Relaxed structures: R-3 Y6WO12(01-12) on P42/mnm SnO2(100)

1 cell of Y6WO12(01-12) on 4 of SnO2(100), with [01-1-1] along [001]; the film is strained by −0.1% and −2.4% in the plane and +1.1% along its normal. The learned potential PET-MAD placed the film on the substrate, for up to three pairs of terminations. DFT then relaxed up to 6 Å on each side of the interface, with the rest of the substrate held and the rest of the film rigid, and the same atoms of each slab alone.

The interface (124 O, 32 Sn, 5 W and 30 Y atoms), relaxed in r2SCAN+rVV10:
191
Lattice="6.4097 0 0 0 9.5039 0 0 0 56" pbc="T T F"
O 3.204 1.725 7.507
O 6.409 1.725 7.507
O 3.204 6.477 7.507
O 6.409 6.477 7.507
Sn 1.601 2.321 8.542
Sn 4.806 2.321 8.542
Sn 1.601 7.073 8.542
Sn 4.806 7.073 8.542
O 0 3.425 9.401
O 3.205 3.425 9.401
O 0 8.177 9.401
O 3.205 8.177 9.401
O 1.601 0.973 10.059
O 4.806 0.973 10.059
O 1.601 5.725 10.059
O 4.806 5.725 10.059
Sn 3.203 0.005 10.944
Sn 6.408 0.005 10.944
Sn 3.203 4.757 10.944
Sn 6.408 4.757 10.944
O 1.601 3.822 11.851
O 4.806 3.822 11.851
O 1.601 8.574 11.851
O 4.806 8.574 11.851
O 0 1.451 12.403
O 3.205 1.451 12.403
O 0 6.203 12.403
O 3.205 6.203 12.403
Sn 1.602 2.376 13.316
Sn 4.807 2.376 13.316
Sn 1.602 7.128 13.316
Sn 4.807 7.128 13.316
O 0 3.3 14.239
O 3.205 3.3 14.239
O 0 8.052 14.239
O 3.205 8.052 14.239
O 1.602 0.923 14.768
O 4.807 0.923 14.768
O 1.602 5.676 14.768
O 4.807 5.676 14.768
Sn 0 0 15.691
Sn 3.205 0 15.691
Sn 0 4.752 15.691
Sn 3.205 4.752 15.691
O 1.602 3.828 16.615
O 4.807 3.828 16.615
O 1.602 8.58 16.615
O 4.807 8.58 16.615
O 0 1.452 17.144
O 3.205 1.452 17.144
O 0 6.204 17.144
O 3.205 6.204 17.144
Sn 1.602 2.376 18.067
Sn 4.807 2.376 18.067
Sn 1.602 7.128 18.067
Sn 4.807 7.128 18.067
O 0 3.3 18.991
O 3.205 3.3 18.991
O 0 8.052 18.991
O 3.205 8.052 18.991
O 1.602 0.923 19.52
O 4.807 0.923 19.52
O 1.602 5.676 19.52
O 4.807 5.676 19.52
Sn 0 0 20.443
Sn 3.205 0 20.443
Sn 0 4.752 20.443
Sn 3.205 4.752 20.443
O 1.597 8.583 21.341
O 4.813 8.576 21.335
O 1.605 3.806 21.353
O 4.804 3.809 21.366
O 3.21 1.435 21.896
O 6.405 1.41 21.922
O 3.204 6.219 21.895
O 0.002 6.169 21.964
Sn 1.608 2.334 22.805
Sn 4.803 2.333 22.831
Sn 1.602 7.19 22.817
Sn 4.809 7.179 22.813
O 0.009 3.342 23.632
O 3.197 3.33 23.702
O 3.212 8.137 23.652
O 6.404 8.111 23.758
O 1.679 5.799 24.315
O 1.645 1.034 24.373
O 4.771 0.984 24.373
O 4.733 5.847 24.375
Sn 0.007 4.83 24.96
Sn 3.175 4.611 25.232
Sn 3.196 9.38 25.24
Sn 0.029 0.052 25.357
O 4.917 3.964 25.995
O 1.459 4.093 26.189
O 1.636 8.584 26.154
O 4.759 8.669 26.296
O 6.326 1.277 26.93
Y 6.068 3.251 27.85
O 3.633 3.725 28.169
Y 5.247 0.083 28.477
O 3.103 0.914 28.498
O 6.095 5.205 28.613
Y 4.159 5.811 29.332
O 1.313 2.966 29.41
W 3.168 2.544 29.509
O 5.112 2.074 29.63
O 2.117 6.626 29.55
O 4.358 8.025 29.611
Y 2.295 8.714 29.92
O 0.22 9.257 30.245
Y 0.936 5.112 30.447
O 3.423 4.04 30.71
O 2.659 1.428 31.055
O 5.43 6.059 31.129
Y 0.333 1.733 31.366
Y 5.232 8.108 31.714
O 0.049 3.758 32.026
O 2.86 8.38 32.122
O 2.05 5.728 32.54
O 5.301 0.578 32.639
Y 4.533 4.726 32.64
Y 3.272 1.096 33.31
O 1.181 1.747 33.506
O 0.413 7.769 33.461
W 2.278 7.27 33.622
O 3.377 3.287 33.74
O 4.149 6.774 33.781
Y 1.287 3.941 33.936
Y 0.028 0.307 34.632
O 5.688 4.457 34.579
O 2.5 8.823 34.724
O 1.722 6.197 35.127
O 4.514 1.294 35.215
Y 5.768 6.455 35.496
Y 4.231 3.331 35.865
O 5.489 8.493 36.145
O 1.867 3.594 36.228
O 1.101 0.959 36.638
Y 3.568 9.478 36.727
O 4.314 5.33 36.781
Y 2.307 5.848 37.422
O 5.857 3.017 37.574
O 0.216 6.499 37.619
W 1.313 2.518 37.735
O 3.183 2.022 37.894
O 2.412 8.039 37.853
Y 0.321 8.693 38.049
Y 5.472 5.059 38.745
O 4.723 9.209 38.692
O 1.535 4.071 38.837
O 0.757 1.445 39.24
O 3.549 6.046 39.328
Y 4.802 1.703 39.609
Y 3.266 8.083 39.978
O 4.524 3.741 40.258
O 0.902 8.346 40.341
Y 2.602 4.726 40.84
O 0.135 5.711 40.751
O 3.349 0.578 40.894
Y 1.341 1.096 41.535
O 5.66 1.747 41.732
O 4.891 7.769 41.687
W 0.347 7.27 41.848
O 1.446 3.287 41.966
O 2.217 6.774 42.007
Y 5.765 3.941 42.162
O 3.739 4.466 42.825
Y 4.509 0.318 42.853
O 0.588 8.786 42.946
O 6.152 6.147 43.335
O 2.567 1.26 43.449
Y 3.789 6.448 43.752
Y 2.304 3.292 44.079
O 6.395 3.563 44.399
O 3.621 8.494 44.37
O 5.684 0.957 44.816
Y 1.704 9.421 45.081
O 2.388 5.28 45.181
Y 0.307 5.825 45.498
O 3.953 2.929 45.765
O 4.668 6.541 45.886
W 5.921 2.494 45.982
O 0.538 7.892 45.983
O 1.346 2.059 46.127
Y 4.888 8.742 46.175
O 5.955 4.148 46.9
Y 3.749 4.866 46.903
O 2.957 9.344 46.933
O 5.341 1.39 47.375
Y 3.089 1.861 47.62
O 2.908 3.769 48.431

The strained slab of R-3 Y6WO12(01-12) alone (60 O, 5 W and 30 Y atoms), relaxed in r2SCAN+rVV10:
95
Lattice="6.4097 0 0 0 9.5039 0 0 0 34.56" pbc="T T F"
O 6.129 1.265 6.595
Y 5.957 3.177 7.386
O 3.701 3.63 7.634
Y 5.302 0.15 8.105
O 3.092 0.881 8.11
O 6.09 5.19 8.104
Y 4.159 5.797 8.843
O 1.295 2.963 8.887
W 3.131 2.531 9.036
O 2.102 6.635 9.054
O 4.372 7.988 9.139
O 5.095 2.095 9.249
Y 2.326 8.703 9.52
O 0.245 9.248 9.843
Y 0.928 5.104 9.943
O 3.368 4.07 10.2
O 2.649 1.463 10.617
O 5.423 6.035 10.652
Y 0.329 1.732 10.936
Y 5.247 8.081 11.265
O 0.063 3.764 11.567
O 2.886 8.385 11.681
O 2.052 5.735 12.074
O 5.304 0.56 12.19
Y 4.533 4.711 12.169
Y 3.278 1.086 12.856
O 0.418 7.758 13.007
O 1.187 1.737 13.052
W 2.284 7.259 13.168
O 3.383 3.276 13.287
O 4.154 6.764 13.327
Y 1.292 3.93 13.482
O 5.694 4.446 14.126
Y 0.033 0.296 14.178
O 2.506 8.812 14.27
O 1.728 6.186 14.674
O 4.52 1.284 14.762
Y 5.773 6.444 15.042
Y 4.237 3.32 15.411
O 5.495 8.482 15.691
O 1.873 3.583 15.775
O 1.106 0.949 16.184
O 4.32 5.319 16.327
Y 3.573 9.467 16.273
Y 2.312 5.838 16.969
O 5.862 3.006 17.12
O 0.222 6.488 17.165
W 1.318 2.507 17.281
O 3.188 2.012 17.44
O 2.417 8.028 17.399
Y 0.327 8.682 17.595
O 4.728 9.198 18.238
Y 5.477 5.048 18.291
O 1.54 4.06 18.383
O 0.762 1.434 18.787
O 3.554 6.036 18.875
Y 4.808 1.692 19.155
Y 3.272 8.072 19.524
O 4.529 3.73 19.804
O 0.907 8.335 19.887
O 0.141 5.7 20.297
O 3.354 0.568 20.44
Y 2.607 4.715 20.386
Y 1.347 1.086 21.082
O 4.897 7.758 21.233
O 5.666 1.737 21.278
W 0.353 7.259 21.394
O 1.452 3.276 21.512
O 2.223 6.764 21.553
Y 5.771 3.93 21.708
Y 4.514 0.307 22.399
O 3.744 4.455 22.371
O 0.594 8.775 22.492
O 6.158 6.137 22.881
O 2.573 1.249 22.995
Y 3.795 6.437 23.299
Y 2.309 3.281 23.625
O 6.401 3.552 23.945
O 3.626 8.483 23.916
O 5.69 0.946 24.362
Y 1.709 9.411 24.627
O 2.393 5.269 24.727
Y 0.313 5.814 25.044
O 3.959 2.918 25.312
O 4.674 6.53 25.432
W 5.926 2.483 25.528
O 0.544 7.881 25.53
O 1.352 2.048 25.673
Y 4.893 8.732 25.721
O 5.96 4.137 26.446
Y 3.755 4.855 26.449
O 2.963 9.333 26.479
O 5.346 1.379 26.921
Y 3.094 1.851 27.166
O 2.913 3.758 27.977

The interface (124 O, 32 Sn, 5 W and 30 Y atoms), relaxed in r2SCAN+rVV10:
191
Lattice="6.4097 0 0 0 9.5039 0 0 0 53.76" pbc="T T F"
O 3.204 1.725 6.613
O 6.409 1.725 6.613
O 3.204 6.477 6.613
O 6.409 6.477 6.613
Sn 1.601 2.321 7.648
Sn 4.806 2.321 7.648
Sn 1.601 7.073 7.648
Sn 4.806 7.073 7.648
O 0 3.425 8.507
O 3.205 3.425 8.507
O 0 8.177 8.507
O 3.205 8.177 8.507
O 1.601 0.973 9.165
O 4.806 0.973 9.165
O 1.601 5.725 9.165
O 4.806 5.725 9.165
Sn 3.203 0.005 10.049
Sn 6.408 0.005 10.049
Sn 3.203 4.757 10.049
Sn 6.408 4.757 10.049
O 1.601 3.822 10.957
O 4.806 3.822 10.957
O 1.601 8.574 10.957
O 4.806 8.574 10.957
O 0 1.451 11.509
O 3.205 1.451 11.509
O 0 6.203 11.509
O 3.205 6.203 11.509
Sn 1.602 2.376 12.421
Sn 4.807 2.376 12.421
Sn 1.602 7.128 12.421
Sn 4.807 7.128 12.421
O 0 3.3 13.345
O 3.205 3.3 13.345
O 0 8.052 13.345
O 3.205 8.052 13.345
O 1.602 0.923 13.874
O 4.807 0.923 13.874
O 1.602 5.676 13.874
O 4.807 5.676 13.874
Sn 0 0 14.797
Sn 3.205 0 14.797
Sn 0 4.752 14.797
Sn 3.205 4.752 14.797
O 1.602 3.828 15.721
O 4.807 3.828 15.721
O 1.602 8.58 15.721
O 4.807 8.58 15.721
O 0 1.452 16.25
O 3.205 1.452 16.25
O 0 6.204 16.25
O 3.205 6.204 16.25
Sn 1.602 2.376 17.173
Sn 4.807 2.376 17.173
Sn 1.602 7.128 17.173
Sn 4.807 7.128 17.173
O 0 3.3 18.097
O 3.205 3.3 18.097
O 0 8.052 18.097
O 3.205 8.052 18.097
O 1.602 0.923 18.626
O 4.807 0.923 18.626
O 1.602 5.676 18.626
O 4.807 5.676 18.626
Sn 0 0 19.549
Sn 3.205 0 19.549
Sn 0 4.752 19.549
Sn 3.205 4.752 19.549
O 1.593 3.811 20.425
O 4.811 3.805 20.401
O 1.606 8.556 20.466
O 4.804 8.557 20.472
O 3.191 1.436 21.018
O 3.203 6.173 21.05
O 0 1.394 21.072
O 0.003 6.165 21.06
Sn 1.584 2.432 21.921
Sn 4.8 2.411 21.872
Sn 1.617 7.121 21.959
Sn 4.798 7.102 21.966
O 3.213 3.411 22.655
O 6.364 3.382 22.776
O 0 8.126 22.763
O 3.218 8.143 22.851
O 1.661 1.078 23.465
O 4.765 1.143 23.512
O 4.766 5.758 23.527
O 1.603 5.856 23.577
Sn 0.004 0.088 24.105
Sn 3.145 4.586 24.269
Sn 3.249 0.001 24.395
Sn 6.378 4.691 24.463
O 1.585 3.644 25.004
O 4.936 8.695 25.189
O 1.555 8.776 25.208
O 4.676 3.828 25.302
O 6.354 5.642 26.247
Y 0.378 7.679 26.7
O 3.115 1.023 27.105
O 2.737 3.846 27.584
Y 4.956 4.454 27.616
O 5.778 9.084 27.784
O 1.675 7.615 28.391
Y 3.812 8.547 28.377
W 2.779 2.192 28.504
O 4.04 6.22 28.52
O 0.94 1.884 28.634
O 4.582 2.683 28.96
Y 2.009 5.418 29.063
O 6.3 5.032 29.348
Y 0.604 9.314 29.594
O 2.961 0.615 29.722
O 2.261 3.41 30.165
O 5.051 8.236 30.195
Y 6.37 3.048 30.475
Y 4.907 6.185 30.769
O 6.074 1.018 31.151
O 2.525 5.966 31.186
O 1.666 8.57 31.62
Y 4.14 0.058 31.713
O 4.933 4.256 31.754
Y 2.903 3.698 32.398
O 0.043 6.529 32.549
O 0.812 3.047 32.594
W 1.909 7.028 32.71
O 3.007 1.507 32.828
O 3.779 7.524 32.869
Y 0.917 0.853 33.024
O 5.318 0.338 33.667
Y 6.068 4.487 33.72
O 2.131 5.475 33.812
O 1.353 8.101 34.215
O 4.145 3.5 34.303
Y 5.398 7.843 34.584
Y 3.862 1.463 34.953
O 5.12 5.805 35.233
O 1.498 1.2 35.316
O 0.731 3.835 35.726
Y 3.198 4.82 35.815
O 3.945 8.968 35.869
Y 1.937 8.45 36.51
O 5.487 1.777 36.662
O 6.256 7.799 36.707
W 0.943 2.276 36.823
O 2.042 6.259 36.941
O 2.813 2.772 36.982
Y 6.361 5.605 37.137
O 4.353 5.09 37.78
Y 5.102 9.239 37.833
O 1.165 0.723 37.925
O 0.387 3.349 38.328
O 3.179 8.252 38.416
Y 4.432 3.091 38.697
Y 2.896 6.215 39.065
O 4.154 1.053 39.346
O 0.532 5.952 39.429
O 6.176 8.587 39.838
Y 2.232 0.068 39.928
O 2.979 4.216 39.982
Y 0.972 3.698 40.623
O 5.291 3.047 40.82
O 4.522 6.529 40.774
W 6.387 7.028 40.936
O 1.077 1.507 41.054
O 1.848 7.524 41.095
Y 5.396 0.853 41.25
O 3.382 0.289 41.859
Y 4.137 4.473 41.942
O 0.224 5.48 42.034
O 2.196 3.536 42.505
O 5.823 8.057 42.47
Y 3.462 7.831 42.786
Y 1.907 1.49 43.141
O 6.029 1.075 43.516
O 3.148 5.793 43.488
O 5.285 3.901 43.856
Y 1.228 4.717 44.079
O 2.036 8.984 44.116
O 3.667 1.845 44.676
Y 6.389 8.613 44.748
O 0.928 2.656 44.981
O 4.317 7.822 45.015
W 5.472 2.325 45.117
Y 4.405 5.482 45.242
O 0.101 6.315 45.301
Y 3.246 9.443 45.862
O 5.47 0.723 46.128
O 2.502 5.152 46.185
O 5.216 3.579 46.408
O 1.587 8.355 46.824
Y 1.174 6.362 47.076

The strained slab of R-3 Y6WO12(01-12) alone (60 O, 5 W and 30 Y atoms), relaxed in r2SCAN+rVV10:
95
Lattice="6.4097 0 0 0 9.5039 0 0 0 33.6" pbc="T T F"
Y 0.666 7.694 6.535
O 0.177 5.721 6.72
O 3.087 0.981 7.219
O 2.79 3.837 7.502
O 5.77 8.903 7.458
Y 5.018 4.617 7.759
O 1.759 7.726 8.298
Y 3.866 8.576 8.39
W 2.799 2.226 8.515
O 0.935 1.881 8.632
O 3.957 6.238 8.628
Y 1.902 5.437 8.92
O 4.6 2.718 8.962
O 6.245 5.079 9.497
Y 0.631 9.332 9.546
O 2.982 0.645 9.77
O 2.237 3.469 10.109
O 5.122 8.264 10.141
Y 6.359 3.061 10.484
Y 4.814 6.225 10.836
O 6.077 1.014 11.115
O 2.45 5.991 11.151
O 1.639 8.577 11.588
Y 4.137 0.075 11.693
O 4.89 4.262 11.758
Y 2.877 3.698 12.375
O 0.017 6.529 12.526
O 0.786 3.047 12.571
W 1.882 7.029 12.687
O 2.981 1.508 12.806
O 3.753 7.524 12.847
Y 0.891 0.854 13.001
O 5.292 0.338 13.645
Y 6.041 4.487 13.697
O 2.104 5.476 13.79
O 1.326 8.102 14.193
O 4.119 3.5 14.281
Y 5.372 7.844 14.561
Y 3.836 1.463 14.93
O 5.093 5.806 15.21
O 1.472 1.201 15.294
O 0.705 3.835 15.703
Y 3.172 4.821 15.793
O 3.918 8.968 15.846
Y 1.911 8.45 16.488
O 5.461 1.778 16.639
O 6.23 7.799 16.684
W 0.917 2.277 16.8
O 2.016 6.26 16.919
O 2.787 2.772 16.959
Y 6.335 5.606 17.114
O 4.327 5.09 17.758
Y 5.076 9.239 17.81
O 1.139 0.724 17.902
O 0.361 3.35 18.306
O 3.153 8.252 18.394
Y 4.406 3.092 18.674
Y 2.87 6.215 19.043
O 4.128 1.054 19.323
O 0.506 5.953 19.407
O 6.149 8.587 19.816
Y 2.206 0.069 19.905
O 2.953 4.216 19.959
Y 0.946 3.698 20.601
O 5.264 3.047 20.797
O 4.496 6.529 20.752
W 6.361 7.029 20.913
O 1.05 1.508 21.032
O 1.822 7.524 21.072
Y 5.369 0.854 21.227
O 3.356 0.29 21.837
Y 4.11 4.474 21.919
O 0.197 5.48 22.011
O 5.797 8.058 22.447
O 2.169 3.537 22.482
Y 3.436 7.831 22.764
Y 1.881 1.49 23.119
O 6.003 1.075 23.493
O 3.122 5.794 23.465
O 5.259 3.901 23.833
Y 1.201 4.718 24.057
O 2.009 8.984 24.093
O 3.641 1.845 24.654
Y 6.363 8.614 24.725
O 0.902 2.657 24.958
O 4.291 7.822 24.992
W 5.445 2.326 25.094
Y 4.379 5.483 25.22
O 0.075 6.315 25.278
Y 3.22 9.444 25.84
O 5.444 0.723 26.105
O 2.476 5.152 26.162
O 5.19 3.579 26.386
O 1.561 8.356 26.802
Y 1.148 6.362 27.053
